Relaxed point defects in SnCa3Se4 (Cmmm)

Each is one defect in a periodic cell, named by the atoms that it adds and removes. Nearby atoms may have rearranged, and its site needn't be the most stable one. Unless it was free, the lattice is the bulk crystal's, which may come from another functional.

Sn in place of one Se atom (Ca18Se23Sn7, charge -1, atomic moments summing to 0.6 μB), loosely relaxed in r2SCAN+rVV10:
48
Lattice="-4.2157 5.9532 8.3953 -4.2157 -5.9532 8.3953 8.4314 0 8.3953" pbc="T T T"
Sn 0.147 0.013 4.1
Ca -2.115 -2.947 6.3
Se 2.172 0.001 6.284
Se 6.305 -0.007 6.322
Ca -2.124 2.954 6.314
Se -2.253 -0.003 6.413
Sn -0.026 -0.003 8.303
Se 0.019 -2.976 8.364
Ca 4.221 -0.003 8.394
Se 0.02 2.978 8.361
Sn -4.059 -5.874 8.515
Ca 2.095 -2.972 10.481
Ca -2.136 -2.884 10.484
Se -2.177 -0.002 10.493
Se 2.166 -0.002 10.491
Se 6.249 0.003 10.469
Ca -2.108 2.895 10.5
Ca 2.098 2.964 10.481
Se 0.004 -3.012 12.583
Se 4.201 -2.957 12.588
Se -4.247 -2.897 12.608
Ca -4.245 0.004 12.594
Sn 0.036 -0.001 12.581
Ca 4.238 -0.001 12.606
Se -4.237 2.909 12.603
Se 0.032 2.962 12.611
Se 4.203 2.955 12.596
Ca 0.062 5.919 12.63
Ca -2.114 -2.987 14.66
Ca 2.091 -2.977 14.681
Se -6.322 0.012 14.692
Se -2.13 -0.002 14.657
Se 2.132 -0.004 14.677
Ca -2.111 2.984 14.663
Ca 2.113 2.97 14.71
Ca -4.161 -0.001 16.72
Se -0.01 -3 16.785
Se 4.164 -2.948 16.766
Sn 0 -0.001 16.797
Ca 4.155 0.01 16.817
Se 4.188 2.941 16.79
Se -0.013 2.995 16.787
Ca 2.099 -2.992 18.903
Sn -6.309 0.012 18.864
Se -2.138 -0.006 18.875
Se 2.115 0 18.905
Ca 2.109 2.994 18.893
Sn 0 -0.001 21

One Ca vacancy (Ca35Se48Sn12, charge -2), relaxed in r2SCAN+rVV10:
95
Lattice="8.4314 -11.9065 0 8.4314 11.9065 0 8.4314 0 12.593" pbc="T T T"
Se 8.431 -8.898 0.001
Ca 8.431 -5.953 0
Sn 4.216 -5.846 0
Se 4.215 -3.035 0
Se 8.432 -3.009 0
Se 12.647 -2.904 0
Sn 0.078 0 0
Sn 8.353 0 0.001
Ca 12.647 0 0.001
Se 12.647 2.904 0
Se 4.215 3.035 0
Se 8.432 3.009 0
Sn 4.215 5.845 0
Ca 8.431 5.953 0
Se 8.431 8.897 0
Ca 10.554 -8.954 2.077
Se 6.37 -5.951 2.102
Se 10.492 -5.956 2.103
Ca 6.307 -2.953 2.076
Ca 10.55 -2.959 2.089
Ca 14.743 -2.96 2.089
Se 2.082 0 2.126
Se 6.349 0 2.123
Se 10.591 0 2.119
Se 14.703 0 2.12
Ca 6.307 2.953 2.076
Ca 10.55 2.959 2.089
Ca 14.743 2.959 2.09
Se 6.37 5.95 2.103
Se 10.492 5.956 2.103
Ca 10.554 8.953 2.077
Ca 4.217 0 4.134
Sn 8.352 0 4.147
Sn 16.94 0 4.148
Se 12.647 -8.943 4.188
Ca 8.43 -5.954 4.195
Sn 12.646 -5.956 4.188
Se 8.428 -3.013 4.19
Se 12.647 -2.96 4.206
Se 16.865 -3.012 4.19
Ca 12.647 0 4.224
Se 8.428 3.013 4.19
Se 12.646 2.959 4.206
Se 16.865 3.012 4.19
Ca 8.43 5.954 4.195
Sn 12.646 5.956 4.187
Se 12.647 8.943 4.188
Se 6.233 0 6.242
Se 19.063 0 6.241
Se 10.495 -5.954 6.296
Se 14.799 -5.953 6.298
Ca 6.329 -2.956 6.292
Ca 10.534 -2.956 6.302
Ca 14.76 -2.955 6.303
Ca 18.966 -2.955 6.29
Ca 6.328 2.956 6.293
Ca 10.534 2.956 6.302
Ca 14.759 2.955 6.304
Ca 18.966 2.955 6.29
Se 10.495 5.953 6.296
Se 14.799 5.953 6.298
Se 10.629 0 6.352
Se 14.663 0 6.353
Se 12.647 -8.948 8.388
Sn 12.648 -5.951 8.406
Ca 16.864 -5.953 8.399
Se 8.435 -3.013 8.404
Se 12.647 -2.964 8.405
Se 16.86 -3.012 8.403
Sn 8.51 0 8.447
Sn 16.785 0 8.446
Ca 21.079 0 8.37
Se 8.435 3.013 8.404
Se 12.647 2.963 8.406
Se 16.86 3.012 8.403
Sn 12.648 5.95 8.407
Ca 16.864 5.952 8.399
Se 12.648 8.947 8.388
Ca 12.646 0 8.46
Ca 14.744 -8.947 10.504
Se 14.802 -5.951 10.491
Se 18.924 -5.956 10.491
Ca 10.556 -2.953 10.517
Ca 14.74 -2.953 10.517
Ca 18.983 -2.96 10.504
Se 10.514 0 10.471
Se 14.781 0 10.467
Se 19.023 0 10.474
Se 23.134 0 10.475
Ca 10.556 2.953 10.517
Ca 14.74 2.953 10.517
Ca 18.983 2.959 10.504
Se 14.802 5.95 10.491
Se 18.924 5.956 10.491
Ca 14.744 8.947 10.504
